Relaxed structures from a DFT study of interstitial H in amorphous In-Zn oxide (In:Zn = 1:3)

They can include metastable forms and reference structures, such as a clean host or a free molecule. Learned potentials proposed many of the starting structures, and made any amorphous part.

A periodic cell (HIn18O81Zn54, charge -1), relaxed in r2SCAN:
154
Lattice="12.3602 0 0 0 12.3602 0 0 0 12.3602" pbc="T T T"
O 11.136 9.968 0.088
Zn 3.589 1.541 0.406
O 5.007 6.945 0.38
O 1.075 7.971 0.419
Zn 0.68 9.927 0.509
O 2.84 4.883 0.723
O 1.609 1.423 0.947
In 1.166 3.574 0.861
O 6.86 4.292 0.896
O 3.917 11.924 0.868
O 6.596 0.821 0.988
O 11.467 3.236 0.953
Zn 8.868 3.961 1.017
Zn 11.538 7.049 1.061
Zn 2.012 6.518 1.345
Zn 4.065 8.538 1.314
O 10.279 12.16 1.438
Zn 8.409 0.281 1.523
O 9.739 5.599 1.528
O 8.848 8.636 1.469
Zn 10.882 1.602 1.83
Zn 6.343 2.611 1.781
Zn 5.993 5.859 1.753
O 8.918 2.229 1.939
O 4.438 2.293 1.877
O 0.312 5.598 1.947
Zn 10.393 9.989 1.92
Zn 2.234 12.039 1.868
O 1.166 10.524 2.297
In 5.448 11.967 2.336
Zn 3.673 3.951 2.353
Zn 11.068 4.524 2.46
In 7.138 9.196 2.47
O 5.116 9.748 2.478
Zn 8.997 6.917 2.621
O 11.478 8.287 2.571
O 2.873 7.675 2.663
O 7.5 11.31 2.663
O 1.847 3.595 2.904
O 7.026 7.071 2.873
Zn 1.093 8.64 2.889
O 4.828 5.144 3.28
O 11.824 1.679 3.559
O 2.4 0.272 3.695
Zn 1.41 1.907 3.689
Zn 1.236 5.245 3.743
O 6.624 2.314 3.833
O 10.164 10.566 3.833
In 8.64 2.548 3.992
O 10.073 3.948 4.049
Zn 3.946 6.66 4.151
Zn 11.038 12.343 4.238
Zn 1.494 10.96 4.441
O 5.197 12.061 4.448
O 9.457 7.106 4.545
Zn 8.352 11.175 4.489
Zn 5.657 3.911 4.612
In 10.876 8.71 4.608
O 7.221 9.313 4.6
O 9.3 0.772 4.791
O 0.567 9.063 4.781
In 5.146 9.852 4.893
Zn 3.627 0.894 5.028
O 12.163 4.938 4.993
Zn 11.738 3.016 5.089
O 2.259 6.192 5.093
In 7.226 7.204 5.103
O 3.034 9.813 5.114
O 7.107 5.065 5.194
Zn 10.31 5.502 5.208
O 5.114 7.642 5.38
Zn 2.06 8.077 5.528
O 0.137 11.987 5.515
O 1.612 2.64 5.597
O 4.583 2.567 5.64
In 6.382 1.043 5.731
O 7.492 11.614 6.21
Zn 0.628 5.657 6.534
O 10.208 9.313 6.537
O 2.863 0.016 6.615
Zn 9.496 1.323 6.731
O 7.776 2.446 6.659
Zn 11.592 10.734 6.709
In 3.095 3.642 6.835
In 0.983 1.109 6.904
O 11.382 2.264 6.858
In 7.957 4.729 7.017
O 11.977 7.203 6.983
O 9.987 5.033 7.089
O 5.025 9.863 7.09
O 7.967 7.025 7.181
In 2.966 10.347 7.218
Zn 8.865 10.544 7.239
Zn 10.06 7.396 7.337
Zn 4.811 7.861 7.342
O 4.221 5.359 7.408
O 10.194 11.975 7.436
O 2.693 8.068 7.508
O 0.859 10.224 7.631
O 5.724 0.61 7.81
Zn 6.291 11.106 7.854
O 1.53 4.838 7.982
Zn 0.675 8.305 8.043
O 2.615 2.166 8.236
Zn 10.736 3.592 8.196
Zn 3.839 0.628 8.265
Zn 6.702 2.322 8.423
Zn 2.821 6.305 8.408
H 4.977 2.938 8.492
O 7.691 9.979 8.673
O 7.115 4.341 8.823
O 9.552 2.071 8.913
Zn 5.433 5.357 8.872
O 0.576 0.639 8.99
In 10.845 0.472 9.207
O 5.544 7.373 9.163
In 7.668 7.839 9.166
O 3.071 11.26 9.201
O 9.839 7.761 9.255
In 0.953 10.944 9.613
O 11.287 4.601 9.825
Zn 1.805 1.995 9.95
Zn 0.918 4.868 9.868
O 0.705 8.758 9.951
O 11.159 10.891 9.96
Zn 4.687 2.715 10.094
Zn 10.021 5.959 10.312
O 2.421 6.214 10.343
O 6.705 2.19 10.494
Zn 7.517 10.613 10.545
In 11.046 8.877 10.609
O 5.713 11.393 10.635
Zn 8.699 1.751 10.655
O 5.073 4.556 10.67
O 8.105 6.223 10.801
O 3.524 1.401 10.866
O 0.97 3.312 11.078
In 7.182 4.347 11.057
Zn 2.091 7.996 11.1
Zn 5.41 8.117 11.134
O 7.277 8.777 11.171
In 3.741 11.167 11.22
O 8.537 12.19 11.165
O 11.216 1.139 11.257
Zn 11.122 3.208 11.309
Zn 6.418 0.548 11.483
O 9.107 3.455 11.496
O 1.495 11.313 11.643
Zn 3.871 5.645 11.656
O 3.717 9.062 11.68
O 10.578 7.202 11.771
Zn 10.336 11.686 11.869
Zn 0.524 0.639 11.986
Zn 8.609 7.628 12.161

A periodic cell (HIn18O81Zn54, charge -1), relaxed in HSE06:
154
Lattice="12.3602 0 0 0 12.3602 0 0 0 12.3602" pbc="T T T"
O 11.122 9.984 0.074
Zn 3.58 1.521 0.411
O 5.007 6.941 0.379
O 1.07 7.979 0.413
Zn 0.665 9.933 0.506
O 2.811 4.886 0.711
O 1.602 1.421 0.944
O 11.475 3.24 0.949
In 1.165 3.562 0.857
O 6.866 4.294 0.887
O 3.918 11.912 0.88
O 6.588 0.811 1.013
Zn 8.863 3.967 1.007
Zn 11.533 7.061 1.059
Zn 1.988 6.518 1.345
Zn 4.062 8.526 1.313
O 10.273 12.169 1.432
Zn 8.406 0.283 1.54
O 9.735 5.604 1.532
O 8.825 8.632 1.472
Zn 10.878 1.611 1.836
O 4.44 2.331 1.843
Zn 6.34 2.612 1.784
Zn 5.997 5.856 1.759
O 8.918 2.236 1.941
Zn 10.375 9.993 1.91
Zn 2.235 12.043 1.879
O 0.301 5.614 1.961
Zn 3.659 3.966 2.339
O 1.164 10.528 2.29
In 5.458 11.933 2.331
Zn 11.066 4.529 2.453
In 7.138 9.179 2.492
O 5.127 9.733 2.477
Zn 9 6.919 2.634
O 11.462 8.307 2.564
O 2.863 7.67 2.655
O 7.499 11.287 2.657
O 1.835 3.6 2.892
O 7.03 7.064 2.891
Zn 1.085 8.652 2.886
O 4.824 5.138 3.282
O 11.822 1.685 3.563
O 2.4 0.282 3.699
Zn 1.407 1.917 3.7
O 6.644 2.326 3.845
Zn 1.221 5.236 3.754
O 10.158 10.574 3.833
In 8.652 2.543 3.983
O 10.06 3.952 4.044
Zn 3.94 6.653 4.153
Zn 11.039 12.351 4.254
Zn 1.495 10.966 4.443
O 5.212 12.052 4.436
Zn 8.347 11.176 4.481
Zn 5.664 3.914 4.618
O 9.469 7.116 4.555
In 10.868 8.727 4.592
O 7.199 9.307 4.609
O 9.305 0.788 4.796
O 0.553 9.061 4.777
In 5.13 9.842 4.885
Zn 3.637 0.873 5.034
O 12.155 4.925 5.002
Zn 11.721 3.011 5.097
O 2.247 6.206 5.086
In 7.224 7.206 5.116
O 3.029 9.813 5.119
O 7.093 5.084 5.228
Zn 10.304 5.496 5.214
O 5.114 7.643 5.38
Zn 2.046 8.085 5.534
O 0.142 11.991 5.521
O 1.629 2.634 5.606
O 4.591 2.556 5.641
In 6.387 1.051 5.728
O 7.512 11.631 6.201
Zn 0.628 5.656 6.534
O 10.218 9.322 6.52
O 2.858 0.003 6.618
Zn 9.494 1.319 6.742
O 7.77 2.442 6.669
Zn 11.605 10.735 6.714
In 3.105 3.618 6.844
In 0.993 1.111 6.901
O 11.396 2.256 6.865
In 7.955 4.729 7.025
O 11.98 7.194 7.013
O 9.972 5.011 7.085
O 5.011 9.87 7.07
O 7.976 7.032 7.184
In 2.963 10.347 7.218
Zn 10.065 7.43 7.34
Zn 4.805 7.876 7.342
Zn 8.882 10.551 7.25
O 4.215 5.323 7.417
O 10.207 11.974 7.446
O 2.695 8.062 7.511
O 0.871 10.222 7.636
O 5.722 0.6 7.79
Zn 6.301 11.1 7.8
O 1.529 4.826 7.98
Zn 0.685 8.307 8.054
O 2.62 2.152 8.226
Zn 10.736 3.591 8.198
Zn 3.84 0.612 8.267
Zn 6.684 2.317 8.417
Zn 2.82 6.285 8.399
H 4.963 2.914 8.499
O 7.682 9.978 8.659
O 7.114 4.338 8.819
O 9.582 2.055 8.916
Zn 5.438 5.355 8.873
O 0.592 0.631 8.983
O 5.555 7.372 9.149
In 10.876 0.471 9.2
In 7.671 7.841 9.161
O 3.077 11.241 9.208
O 9.836 7.79 9.261
In 0.963 10.944 9.61
O 11.287 4.606 9.83
Zn 1.826 2.001 9.942
Zn 0.919 4.864 9.866
O 0.699 8.77 9.957
O 11.175 10.896 9.95
Zn 4.711 2.721 10.126
Zn 10.03 5.979 10.309
O 2.426 6.218 10.339
O 6.715 2.19 10.495
Zn 7.491 10.613 10.526
Zn 8.704 1.752 10.638
In 11.051 8.893 10.607
O 5.093 4.564 10.678
O 5.702 11.394 10.682
O 8.108 6.219 10.784
O 3.531 1.406 10.867
In 7.195 4.35 11.048
O 0.976 3.306 11.078
Zn 2.087 7.996 11.097
Zn 5.414 8.111 11.131
O 7.28 8.77 11.15
O 11.223 1.132 11.248
In 3.739 11.155 11.228
O 8.52 12.19 11.163
Zn 11.124 3.205 11.307
Zn 6.441 0.549 11.5
O 9.105 3.455 11.491
O 1.501 11.309 11.634
Zn 3.869 5.633 11.657
O 3.721 9.06 11.678
O 10.575 7.226 11.764
Zn 10.32 11.701 11.863
Zn 0.528 0.628 11.981
Zn 8.611 7.637 12.147

A periodic cell (HIn18O81Zn54, charge -1), relaxed in r2SCAN:
154
Lattice="12.3602 0 0 0 12.3602 0 0 0 12.3602" pbc="T T T"
O 11.181 9.946 0.108
O 4.994 6.877 0.269
Zn 3.556 1.552 0.403
O 1.091 8.015 0.48
Zn 0.72 9.991 0.57
O 6.866 4.301 0.834
O 2.793 4.931 0.778
O 6.559 0.832 0.933
O 3.848 11.952 0.877
O 1.595 1.427 1.032
O 11.53 3.245 0.992
In 1.224 3.559 0.988
Zn 8.824 3.932 1.083
Zn 11.587 7.058 1.09
Zn 4.038 8.456 1.179
Zn 8.48 0.261 1.383
Zn 1.995 6.543 1.433
O 9.753 5.553 1.534
O 8.99 8.535 1.453
O 10.451 12.195 1.465
Zn 6.05 5.914 1.645
O 5.423 9.667 1.615
Zn 6.255 2.616 1.731
O 4.351 2.493 1.755
Zn 10.949 1.639 1.935
O 8.974 2.17 1.925
Zn 10.438 9.933 1.933
Zn 2.246 12.114 1.998
O 0.321 5.622 2.089
In 5.561 11.718 2.096
In 7.224 9.111 2.352
O 1.199 10.556 2.367
Zn 3.68 4.09 2.46
Zn 11.086 4.519 2.492
O 7.658 11.231 2.498
O 11.547 8.268 2.618
Zn 9.091 6.892 2.656
O 2.936 7.761 2.655
O 7.117 7.018 2.849
Zn 1.139 8.65 2.907
O 1.88 3.651 3.055
O 4.882 5.364 3.166
O 11.94 1.679 3.647
O 6.566 2.577 3.69
O 10.233 10.515 3.809
O 2.387 0.279 3.857
Zn 1.548 1.983 3.892
Zn 1.227 5.294 3.932
In 8.56 2.475 3.975
O 10.088 3.833 4.054
Zn 4.026 6.811 4.143
O 5.175 11.611 4.112
Zn 11.097 12.285 4.08
Zn 5.873 4.24 4.425
Zn 8.378 11.161 4.369
O 7.325 9.266 4.485
Zn 1.53 10.872 4.497
O 9.537 7.106 4.582
O 9.318 0.674 4.667
In 10.952 8.698 4.658
O 0.652 9.023 4.828
Zn 3.875 0.358 5.028
Zn 11.711 3.001 5.146
O 12.132 4.935 5.145
O 2.435 6.191 5.12
In 7.329 7.241 5.092
O 7.387 5.139 5.177
Zn 10.207 5.413 5.165
O 3.144 9.835 5.278
In 5.446 9.915 5.293
H 4.501 2.587 5.468
O 5.232 7.699 5.477
O 0.081 11.9 5.499
O 4.451 3.555 5.579
Zn 2.131 8.035 5.6
O 1.55 2.686 5.832
In 6.295 0.942 5.953
O 7.312 11.439 6.055
Zn 9.544 1.247 6.539
O 10.059 9.42 6.498
O 7.891 2.388 6.572
O 2.899 0.095 6.746
Zn 11.46 10.76 6.747
In 0.914 0.977 6.804
O 11.306 2.176 6.936
In 2.893 4.002 6.888
Zn 12.348 5.537 6.932
O 11.833 7.348 6.972
In 7.989 4.747 7.074
O 10.062 4.949 7.131
O 7.997 7.03 7.242
Zn 8.645 10.622 7.243
Zn 9.945 7.607 7.34
In 2.954 10.347 7.324
Zn 4.759 7.747 7.425
O 5.043 9.852 7.399
O 10.073 11.992 7.486
O 4.104 5.662 7.606
O 2.593 8.147 7.599
O 0.784 10.354 7.664
Zn 0.587 8.419 8.016
O 1.357 4.94 8.092
O 5.887 0.66 8.155
Zn 3.922 0.704 8.303
Zn 10.607 3.472 8.298
Zn 7.285 2.13 8.546
O 3.333 2.607 8.559
Zn 2.629 6.459 8.582
Zn 6.042 11.067 8.564
O 6.989 4.207 8.753
O 7.729 10.035 8.848
O 0.672 0.787 8.935
Zn 5.419 5.403 8.933
O 9.337 2.025 9.052
In 10.87 0.562 9.153
In 7.688 7.876 9.241
O 3.07 11.307 9.245
O 5.607 7.392 9.251
O 9.861 7.805 9.298
In 0.941 11.021 9.652
Zn 1.967 2.028 9.903
O 11.278 4.522 9.862
O 0.686 8.812 9.944
Zn 0.911 4.807 10.031
O 11.159 10.992 10.002
Zn 4.699 2.688 10.071
Zn 10.079 5.965 10.28
O 6.67 2.189 10.503
O 2.315 6.192 10.472
O 5.046 4.499 10.643
In 11.057 8.905 10.644
O 5.744 11.286 10.614
O 8.156 6.159 10.742
Zn 7.644 10.558 10.806
O 3.601 1.249 10.877
Zn 8.761 1.661 10.953
In 7.18 4.313 11.044
O 1.059 3.216 11.147
Zn 2.032 8.023 11.127
O 11.209 1.2 11.194
Zn 5.43 8.151 11.16
O 7.348 8.717 11.279
In 3.702 11.174 11.268
Zn 6.287 0.553 11.436
Zn 11.121 3.237 11.404
O 8.552 12.152 11.472
O 9.101 3.434 11.556
O 3.67 9.054 11.568
Zn 3.841 5.569 11.67
O 1.445 11.381 11.666
O 10.676 7.149 11.761
Zn 10.488 11.704 11.907
Zn 0.525 0.759 12.004
Zn 8.696 7.503 12.181

A periodic cell (HIn18O81Zn54, charge -1), relaxed in HSE06:
154
Lattice="12.3602 0 0 0 12.3602 0 0 0 12.3602" pbc="T T T"
O 11.16 9.961 0.095
O 4.984 6.871 0.264
Zn 3.54 1.513 0.4
O 1.075 8.032 0.474
Zn 0.699 10.001 0.574
O 6.892 4.331 0.811
O 2.74 4.955 0.763
O 6.545 0.811 0.945
O 3.844 11.93 0.879
O 1.593 1.422 1.033
O 11.548 3.251 0.991
In 1.233 3.542 0.983
Zn 8.836 3.946 1.066
Zn 11.569 7.072 1.1
Zn 4.044 8.458 1.177
Zn 8.474 0.264 1.393
Zn 1.961 6.562 1.436
O 9.765 5.561 1.546
O 8.971 8.531 1.465
O 5.479 9.643 1.531
O 10.443 12.204 1.452
O 4.367 2.598 1.609
Zn 6.045 5.918 1.647
Zn 6.26 2.628 1.688
Zn 10.946 1.646 1.938
O 8.98 2.178 1.913
Zn 10.411 9.952 1.924
Zn 2.255 12.117 2.024
O 0.306 5.651 2.117
In 5.569 11.67 2.069
Zn 3.666 4.113 2.43
In 7.225 9.102 2.379
O 1.189 10.573 2.372
Zn 11.09 4.521 2.499
O 7.655 11.221 2.502
O 2.921 7.785 2.642
O 11.528 8.306 2.609
Zn 9.076 6.885 2.668
O 7.111 7.018 2.866
Zn 1.123 8.676 2.919
O 1.878 3.65 3.041
O 4.857 5.385 3.159
O 6.588 2.661 3.625
O 11.936 1.686 3.653
O 10.213 10.539 3.813
O 2.404 0.306 3.872
Zn 1.545 2 3.922
In 8.55 2.478 3.95
Zn 1.219 5.287 3.926
O 5.09 11.483 4.037
O 10.065 3.838 4.058
Zn 3.997 6.823 4.142
Zn 11.088 12.299 4.109
Zn 5.861 4.268 4.414
Zn 8.36 11.184 4.369
O 7.311 9.257 4.497
Zn 1.535 10.888 4.512
O 9.543 7.103 4.591
In 10.916 8.722 4.628
O 9.31 0.708 4.671
O 0.604 9.033 4.835
Zn 3.923 0.344 5.018
O 12.123 4.908 5.139
O 2.389 6.238 5.105
In 7.327 7.248 5.108
Zn 11.668 2.986 5.154
O 7.349 5.165 5.213
Zn 10.203 5.404 5.201
O 3.107 9.825 5.304
In 5.43 9.897 5.293
H 4.543 2.589 5.457
O 4.431 3.549 5.543
O 5.224 7.705 5.476
O 0.085 11.909 5.511
Zn 2.091 8.063 5.616
O 1.57 2.677 5.864
In 6.284 0.929 6.018
O 7.323 11.439 6.059
O 10.083 9.4 6.495
Zn 9.528 1.247 6.556
O 7.864 2.367 6.602
O 2.896 0.073 6.753
In 0.929 0.969 6.805
Zn 11.475 10.747 6.751
O 11.307 2.167 6.942
In 2.946 3.932 6.932
Zn 0.145 5.563 6.859
O 11.862 7.306 7.048
In 7.956 4.758 7.087
O 10.001 4.928 7.132
O 8 7.042 7.25
Zn 8.661 10.609 7.24
In 2.95 10.343 7.335
Zn 9.969 7.591 7.352
Zn 4.753 7.751 7.423
O 5.032 9.86 7.386
O 10.084 11.985 7.484
O 4.126 5.626 7.603
O 2.602 8.135 7.617
O 0.791 10.347 7.68
O 1.407 4.896 8.089
Zn 0.606 8.418 8.051
O 5.897 0.644 8.198
Zn 3.93 0.674 8.304
Zn 10.613 3.488 8.289
Zn 7.297 2.133 8.564
O 3.369 2.58 8.573
Zn 2.656 6.427 8.573
Zn 6.044 11.048 8.568
O 6.985 4.205 8.763
O 7.729 10.026 8.839
O 0.678 0.779 8.924
O 9.364 2.012 9.05
Zn 5.425 5.415 8.956
In 10.887 0.557 9.14
O 5.616 7.398 9.243
In 7.695 7.874 9.237
O 9.862 7.828 9.308
O 3.065 11.281 9.256
In 0.943 11.02 9.656
Zn 1.985 2.014 9.9
O 11.29 4.529 9.863
Zn 0.918 4.802 10.027
O 0.681 8.829 9.968
O 11.167 10.998 9.992
Zn 4.72 2.673 10.101
Zn 10.088 5.979 10.282
O 6.692 2.189 10.52
O 2.318 6.196 10.463
In 11.062 8.914 10.646
O 5.738 11.274 10.625
O 5.055 4.492 10.652
O 8.159 6.155 10.723
Zn 7.636 10.551 10.792
O 3.614 1.224 10.866
Zn 8.78 1.669 10.942
In 7.192 4.319 11.04
O 1.076 3.203 11.14
Zn 2.031 8.02 11.132
O 11.215 1.195 11.181
Zn 5.437 8.15 11.167
O 7.359 8.707 11.258
In 3.703 11.163 11.268
Zn 6.316 0.538 11.438
Zn 11.133 3.234 11.398
O 9.113 3.444 11.545
O 8.535 12.157 11.465
O 3.67 9.056 11.564
Zn 3.836 5.553 11.676
O 1.441 11.383 11.661
O 10.668 7.169 11.76
Zn 10.47 11.715 11.894
Zn 0.527 0.752 12.004
Zn 8.699 7.516 12.171
